Relaxed surfaces of CaLiO (P42/mmc)

Miller indices refer to the conventional cell with roughly a = 3.6 Å, c = 6.2 Å. A slab's termination, or an adsorbate's site, needn't be the most stable one. Unless it was free, the lattice is the bulk crystal's, which may come from another functional.

A (201) slab (12 Ca, 12 Li and 12 O atoms, net moment 6.5 μB), relaxed in r2SCAN with the first 15 atoms held:
36
Lattice="3.7853 0 0 0 13.3701 0 0 0 25.4574" pbc="T T F"
O 0 8.688 10.687
Li 1.893 8.688 10.687
Ca 0 3.54 11.14
O 1.893 5.078 11.594
Li 1.893 11.763 11.594
Ca 0 6.615 12.048
O 0 1.467 12.502
Li 1.893 1.467 12.502
Ca 0 9.69 12.956
Li 1.893 4.542 13.409
O 1.893 11.227 13.409
Ca 0 12.764 13.863
O 0 7.616 14.317
Li 1.893 7.616 14.317
Ca 0 2.469 14.771
Ca 0 5.076 7.148
Li 1.893 13.056 7.945
O 1.893 6.448 7.999
Ca 0 7.801 8.456
Li 1.893 2.875 8.625
O 0 4.185 9.055
Ca 0 10.889 9.358
Li 1.893 5.213 9.521
O 1.893 12.296 9.79
Ca 0 0.41 10.31
O 1.893 4.066 15.316
Li 1.893 11.091 15.49
Ca 0 5.373 15.765
O 0 12.057 15.941
Li 1.893 0.031 16.372
Ca 0 8.615 16.503
O 1.893 9.849 17.035
Li 1.893 3.096 17.067
O 0 6.707 17.501
Ca 0 11.252 17.891
Li 1.893 6.577 18.122

A (201) slab (24 Ca, 24 Li and 24 O atoms, net moment 7.9 μB), relaxed in r2SCAN with the first 28 atoms held:
72
Lattice="7.5705 0 0 0 13.3701 0 0 0 25.9112" pbc="T T F"
O 1.893 5.078 11.14
O 5.678 5.078 11.14
Li 1.893 11.763 11.14
Li 5.678 11.763 11.14
Ca 0 6.615 11.594
Ca 3.785 6.615 11.594
O 0 1.467 12.048
Li 1.893 1.467 12.048
O 3.785 1.467 12.048
Li 5.678 1.467 12.048
Ca 0 9.69 12.502
Ca 3.785 9.69 12.502
Li 1.893 4.542 12.956
Li 5.678 4.542 12.956
O 1.893 11.227 12.956
O 5.678 11.227 12.956
Ca 0 12.764 13.409
Ca 3.785 12.764 13.409
O 0 7.616 13.863
Li 1.893 7.616 13.863
O 3.785 7.616 13.863
Li 5.678 7.616 13.863
Ca 0 2.469 14.317
Ca 3.785 2.469 14.317
O 1.893 4.006 14.771
O 5.678 4.006 14.771
Li 1.893 10.691 14.771
Li 5.678 10.691 14.771
Li 1.893 12.6 7.346
Ca 0.016 7.743 8.054
Ca 3.769 7.743 8.054
Li 1.893 2.486 8.233
Li 5.678 2.61 8.184
O 1.893 7.28 8.814
O 3.934 2.46 8.891
O 7.422 2.46 8.891
Ca 3.875 10.901 8.983
Ca 7.481 10.901 8.983
O 1.893 12.109 9.12
Li 5.678 5.459 9.333
Li 1.893 5.596 9.326
O 5.678 12.377 9.413
Ca 0.011 0.489 9.748
Ca 3.774 0.489 9.748
Li 1.893 8.587 10.127
Li 5.678 8.647 10.231
O 3.828 9.033 10.234
O 7.528 9.033 10.234
Ca 0.05 3.57 10.733
Ca 3.736 3.57 10.733
Ca 3.835 5.513 15.178
Ca 7.521 5.513 15.178
O 0.043 0.051 15.678
O 3.743 0.051 15.678
Li 1.893 0.436 15.68
Li 5.678 0.497 15.785
Ca 3.797 8.594 16.164
Ca 7.559 8.594 16.164
O 1.893 10.076 16.498
Li 5.678 3.488 16.585
Li 1.893 3.624 16.578
O 5.678 10.345 16.792
Ca 0.09 11.553 16.928
Ca 3.695 11.553 16.928
O 0.149 6.623 17.02
O 3.637 6.623 17.02
O 5.678 1.804 17.097
Li 1.893 6.473 17.728
Li 5.678 6.597 17.678
Ca 3.801 1.341 17.858
Ca 7.555 1.341 17.858
Li 5.678 9.854 18.566

A (100) slab (12 Ca, 12 Li and 12 O atoms, net moment 6.4 μB), relaxed in r2SCAN with the first 18 atoms held:
36
Lattice="3.7853 0 0 0 12.8231 0 0 0 26.3758" pbc="T T F"
O 1.893 0 11.295
Ca 0 1.603 11.295
Ca 0 4.809 11.295
O 1.893 6.412 11.295
Ca 0 8.014 11.295
Ca 0 11.22 11.295
Li 1.893 0 13.188
O 0 3.206 13.188
Li 1.893 3.206 13.188
Li 1.893 6.412 13.188
O 0 9.617 13.188
Li 1.893 9.617 13.188
O 1.893 0 15.081
Ca 0 1.603 15.081
Ca 0 4.809 15.081
O 1.893 6.412 15.081
Ca 0 8.014 15.081
Ca 0 11.22 15.081
Ca 0 4.903 7.083
Ca 0 7.92 7.083
O 1.893 6.412 7.17
O 0 4.474 9.14
O 0 8.35 9.14
Li 1.893 3.603 9.187
Li 1.893 6.412 9.219
Li 1.893 9.221 9.187
Li 1.893 0 9.287
Li 1.893 6.412 17.088
Li 1.893 0 17.157
O 0 1.938 17.236
Li 1.893 2.809 17.189
Li 1.893 10.014 17.189
O 0 10.885 17.236
O 1.893 0 19.206
Ca 0 1.509 19.293
Ca 0 11.314 19.293

A (001) slab (8 Ca, 8 Li and 8 O atoms, net moment 4.9 μB), relaxed in r2SCAN with the first 10 atoms held:
24
Lattice="3.7853 0 0 0 7.5705 0 0 0 27.8431" pbc="T T F"
O 1.893 0 12.319
Li 1.893 1.893 12.319
O 1.893 3.785 12.319
Li 1.893 5.678 12.319
Ca 0 0 13.922
Ca 0 3.785 13.922
O 0 1.893 15.524
Li 1.893 1.893 15.524
O 0 5.678 15.524
Li 1.893 5.678 15.524
Ca 0 0 7.725
Li 1.893 2.09 8.883
Li 1.893 5.48 8.883
O 0 1.629 9.322
O 0 5.942 9.322
Ca 0 3.785 10.516
Ca 0 0 10.86
Ca 0 0 17.053
Ca 0 3.785 17.101
O 1.893 0 18.087
O 1.893 3.785 18.862
Li 1.893 1.496 19.111
Li 1.893 6.075 19.111
Ca 0 3.785 20.226

A (101) slab (16 Ca, 16 Li and 16 O atoms, net moment 11.1 μB), relaxed in r2SCAN with the first 18 atoms held:
48
Lattice="7.5705 0 0 0 7.4455 0 0 0 28.0583" pbc="T T F"
O 1.893 3.597 12.399
O 5.678 3.597 12.399
O 0 7.32 12.399
Li 1.893 7.32 12.399
O 3.785 7.32 12.399
Li 5.678 7.32 12.399
Ca 0 4.977 13.214
Ca 3.785 4.977 13.214
Li 1.893 2.635 14.029
Li 5.678 2.635 14.029
Ca 0 0.292 14.844
Ca 3.785 0.292 14.844
O 1.893 1.672 15.659
O 5.678 1.672 15.659
O 0 5.395 15.659
Li 1.893 5.395 15.659
O 3.785 5.395 15.659
Li 5.678 5.395 15.659
Li 1.893 5.3 6.901
O 1.893 3.695 7.686
Ca 3.934 3.836 8.383
Ca 7.422 3.836 8.383
Li 1.893 1.912 8.549
Li 5.678 1.618 9.024
O 5.678 5.487 9.237
O 3.808 1.793 9.437
O 7.547 1.793 9.437
Ca 3.935 6.948 9.864
Ca 7.42 6.948 9.864
Li 1.893 4.487 10.811
Li 5.678 4.573 10.814
Ca 3.833 2.221 11.64
Ca 7.523 2.221 11.64
Ca 0.047 3.048 16.419
Ca 3.738 3.048 16.419
Li 1.893 0.696 17.244
Li 5.678 0.782 17.248
Ca 0.15 5.767 18.194
Ca 3.635 5.767 18.194
O 0.023 3.476 18.621
O 3.762 3.476 18.621
O 1.893 7.227 18.821
Li 1.893 3.651 19.035
Li 5.678 3.358 19.509
Ca 0.149 1.434 19.675
Ca 3.636 1.434 19.675
O 5.678 1.574 20.373
Li 5.678 7.414 21.157
